Relaxed structures: Fm-3m CdF2(110) on P42/mnm ZnF2(110)

3 cells of CdF2(110) on 3 of ZnF2(110), with [1-1-2] along [1-10]; the film is strained by +0.9% and +0.5% in the plane and −0.7% along its normal. The learned potential PET-MAD placed the film on the substrate, for up to three pairs of terminations. DFT then relaxed up to 6 Å on each side of the interface, with the rest of the substrate held and the rest of the film rigid, and the same atoms of each slab alone.

The interface (30 Cd, 132 F and 36 Zn atoms), relaxed in r2SCAN+rVV10:
198
Lattice="0 6.6227 0 -9.3961 0 0 0 0 51.2" pbc="T T F"
F -9.395 6.622 6.624
F -6.263 6.622 6.624
F -3.131 6.622 6.624
Zn -7.828 0.003 7.761
Zn -4.696 0.003 7.761
Zn -1.564 0.003 7.761
F -7.826 2.089 7.78
F -4.694 2.089 7.78
F -1.562 2.089 7.78
F -7.828 4.542 7.792
F -4.696 4.542 7.792
F -1.564 4.542 7.792
Zn -9.392 3.315 7.995
Zn -6.26 3.315 7.995
Zn -3.128 3.315 7.995
F -6.264 0.009 9.196
F -3.132 0.009 9.196
F 0 0.009 9.196
F -6.263 3.308 9.96
F -3.131 3.308 9.96
F 0.001 3.308 9.96
Zn -9.395 -0.001 11.193
Zn -6.263 -0.001 11.193
Zn -3.131 -0.001 11.193
F -7.828 1.308 11.24
F -4.696 1.308 11.24
F -1.564 1.308 11.24
F -7.828 5.313 11.237
F -4.696 5.313 11.237
F -1.564 5.313 11.237
Zn -7.829 3.31 11.274
Zn -4.697 3.31 11.274
Zn -1.565 3.31 11.274
F -6.264 3.311 12.539
F -3.132 3.311 12.539
F 0 3.311 12.539
F -6.264 0 13.239
F -3.132 0 13.239
F 0 0 13.239
Zn -7.83 0 14.545
Zn -4.698 0 14.545
Zn -1.566 0 14.545
F -7.83 2.005 14.545
F -4.698 2.005 14.545
F -1.566 2.005 14.545
Zn -6.264 3.311 14.545
Zn -3.132 3.311 14.545
Zn 0 3.311 14.545
F -7.83 4.617 14.545
F -4.698 4.617 14.545
F -1.566 4.617 14.545
F -6.264 0 15.851
F -3.132 0 15.851
F 0 0 15.851
F -6.264 3.311 16.55
F -3.132 3.311 16.55
F 0 3.311 16.55
Zn -6.264 0 17.856
Zn -3.132 0 17.856
Zn 0 0 17.856
F -7.83 1.306 17.856
F -4.698 1.306 17.856
F -1.566 1.306 17.856
Zn -7.83 3.311 17.856
Zn -4.698 3.311 17.856
Zn -1.566 3.311 17.856
F -7.83 5.317 17.856
F -4.698 5.317 17.856
F -1.566 5.317 17.856
F -6.264 3.311 19.162
F -3.132 3.311 19.162
F 0 3.311 19.162
F -6.264 0 19.862
F -3.132 0 19.862
F 0 0 19.862
F -1.532 2.004 21.149
Zn -3.117 3.304 21.129
F -7.847 4.633 21.138
Zn -1.53 6.621 21.142
Zn -7.849 0.006 21.2
Zn -4.715 0.002 21.151
F -7.842 2 21.152
F -4.716 2.013 21.181
Zn -9.386 3.316 21.213
Zn -6.285 3.322 21.161
F -4.7 4.615 21.191
F -1.543 4.62 21.155
F -3.094 0.027 22.384
F -6.294 6.607 22.491
F -0.007 0 22.561
F -3.048 3.289 23.094
F -9.358 3.334 23.239
F -6.384 3.341 23.152
Zn -3.13 0.04 24.34
F -4.615 1.321 24.278
Zn -4.725 3.329 24.263
F -4.616 5.356 24.316
Zn -6.211 0.028 24.492
Zn -1.564 3.362 24.482
F -1.618 5.38 24.503
F -7.844 1.263 24.573
Zn -0.007 6.596 24.613
F -1.641 1.301 24.733
Zn -7.799 3.273 24.72
F -7.812 5.312 24.774
F -3.245 3.446 25.603
F -6.07 3.252 25.726
F -0.09 3.218 25.823
F -5.794 0.055 26.369
F -0.166 6.546 26.629
Cd -1.009 1.884 27.538
F -3.339 1.518 27.565
Cd -4.253 3.629 27.553
Cd -7.494 6.266 27.583
F -8.12 1.806 27.7
F -1.96 3.885 27.757
F -6.225 4.447 28.079
F -1.663 0.548 29.327
F -3.604 5.096 29.323
F -8.382 5.202 29.312
F -6.432 0.552 29.396
Cd -4.146 0.609 29.437
Cd -7.313 2.92 29.39
F -4.955 2.718 29.521
F -0.265 2.879 29.549
Cd -1.205 4.996 29.48
F -8.058 1.726 31.283
F -3.342 1.689 31.291
Cd -1.035 1.708 31.314
Cd -4.239 3.949 31.31
F -1.948 3.943 31.323
F -6.6 3.994 31.254
F -4.978 6.14 31.348
Cd -7.339 6.17 31.271
F -0.29 6.142 31.358
F -6.545 0.632 33.187
Cd -4.198 0.628 33.187
F -1.852 0.627 33.187
Cd -7.33 2.835 33.187
F -4.984 2.834 33.187
F -0.281 2.84 33.187
F -8.116 5.042 33.187
F -3.413 5.047 33.187
Cd -1.066 5.043 33.187
F -8.116 1.73 35.076
F -3.413 1.736 35.076
Cd -1.066 1.732 35.075
F -6.545 3.943 35.076
Cd -4.198 3.939 35.075
F -1.852 3.938 35.076
Cd -7.33 6.147 35.075
F -4.984 6.146 35.076
F -0.281 6.151 35.076
F -6.545 0.632 36.965
Cd -4.198 0.628 36.964
F -1.852 0.627 36.965
Cd -7.33 2.835 36.964
F -4.984 2.834 36.965
F -0.281 2.84 36.965
F -8.116 5.042 36.965
F -3.413 5.047 36.965
Cd -1.066 5.043 36.964
F -8.116 1.73 38.854
F -3.413 1.736 38.854
Cd -1.066 1.732 38.853
F -6.545 3.943 38.854
Cd -4.198 3.939 38.853
F -1.852 3.938 38.854
Cd -7.33 6.147 38.853
F -4.984 6.146 38.854
F -0.281 6.151 38.854
F -6.548 0.629 40.739
Cd -4.199 0.628 40.704
F -1.852 0.627 40.739
Cd -7.332 2.836 40.704
F -4.984 2.835 40.739
F -0.284 2.837 40.739
F -8.116 5.043 40.739
F -3.416 5.045 40.739
Cd -1.067 5.044 40.704
F -8.134 1.708 42.573
F -3.4 1.757 42.575
F -1.87 3.915 42.573
F -6.532 3.964 42.575
F -5.002 6.123 42.573
F -0.268 6.172 42.575
Cd -1.069 1.732 42.709
Cd -4.201 3.939 42.709
Cd -7.333 6.147 42.709
Cd -4.203 0.627 44.343
Cd -7.335 2.835 44.343
Cd -1.071 5.042 44.343
F -1.902 0.561 44.533
F -6.505 0.692 44.534
F -5.034 2.769 44.533
F -0.24 2.9 44.534
F -8.166 4.977 44.533
F -3.372 5.107 44.534

The strained slab of Fm-3m CdF2(110) alone (30 Cd and 60 F atoms), relaxed in r2SCAN+rVV10:
90
Lattice="0 6.6227 0 -9.3961 0 0 0 0 30.24" pbc="T T F"
F -8.149 1.669 6.622
F -3.36 1.801 6.624
F -1.884 3.877 6.624
F -6.492 4.008 6.624
F -5.018 6.083 6.625
F -0.227 6.216 6.623
Cd -1.056 1.735 6.805
Cd -4.187 3.943 6.805
Cd -7.321 6.15 6.805
Cd -4.188 0.631 8.451
Cd -7.321 2.839 8.451
Cd -1.056 5.046 8.45
F -1.857 0.608 8.567
F -6.52 0.654 8.566
F -4.989 2.817 8.565
F -0.256 2.861 8.566
F -8.12 5.024 8.567
F -3.386 5.07 8.566
F -8.104 1.735 10.399
F -3.404 1.736 10.4
Cd -1.056 1.736 10.438
F -6.535 3.945 10.4
Cd -4.187 3.944 10.437
F -1.839 3.944 10.4
Cd -7.319 6.151 10.438
F -4.972 6.151 10.4
F -0.272 6.152 10.399
F -6.533 0.637 12.288
Cd -4.186 0.632 12.287
F -1.84 0.631 12.288
Cd -7.318 2.84 12.287
F -4.972 2.839 12.288
F -0.269 2.844 12.288
F -8.104 5.046 12.288
Cd -1.054 5.048 12.287
F -3.401 5.052 12.288
F -8.104 1.735 14.177
F -3.401 1.74 14.177
Cd -1.054 1.736 14.176
F -6.533 3.948 14.177
Cd -4.186 3.944 14.176
F -1.84 3.943 14.177
Cd -7.318 6.151 14.176
F -4.972 6.15 14.177
F -0.269 6.156 14.177
F -6.533 0.637 16.066
Cd -4.186 0.632 16.065
F -1.84 0.631 16.066
Cd -7.318 2.84 16.065
F -4.972 2.839 16.066
F -0.269 2.844 16.066
F -8.104 5.046 16.066
Cd -1.054 5.048 16.065
F -3.401 5.052 16.066
F -8.104 1.735 17.954
F -3.401 1.74 17.955
Cd -1.054 1.736 17.954
F -6.533 3.948 17.955
Cd -4.186 3.944 17.954
F -1.84 3.943 17.954
Cd -7.318 6.151 17.954
F -4.972 6.15 17.954
F -0.269 6.156 17.955
F -6.536 0.634 19.84
Cd -4.187 0.633 19.805
F -1.84 0.632 19.84
Cd -7.319 2.841 19.805
F -4.972 2.84 19.84
F -0.272 2.842 19.84
F -8.104 5.047 19.84
F -3.404 5.049 19.84
Cd -1.055 5.048 19.805
F -8.122 1.712 21.674
F -3.388 1.761 21.676
F -1.858 3.92 21.674
F -6.52 3.969 21.676
F -4.99 6.128 21.674
F -0.256 6.177 21.676
Cd -1.057 1.736 21.81
Cd -4.189 3.944 21.81
Cd -7.321 6.151 21.81
Cd -4.191 0.632 23.444
Cd -7.323 2.839 23.444
Cd -1.059 5.047 23.444
F -1.89 0.566 23.634
F -6.492 0.697 23.635
F -5.022 2.774 23.634
F -0.228 2.904 23.635
F -8.154 4.981 23.634
F -3.36 5.112 23.635
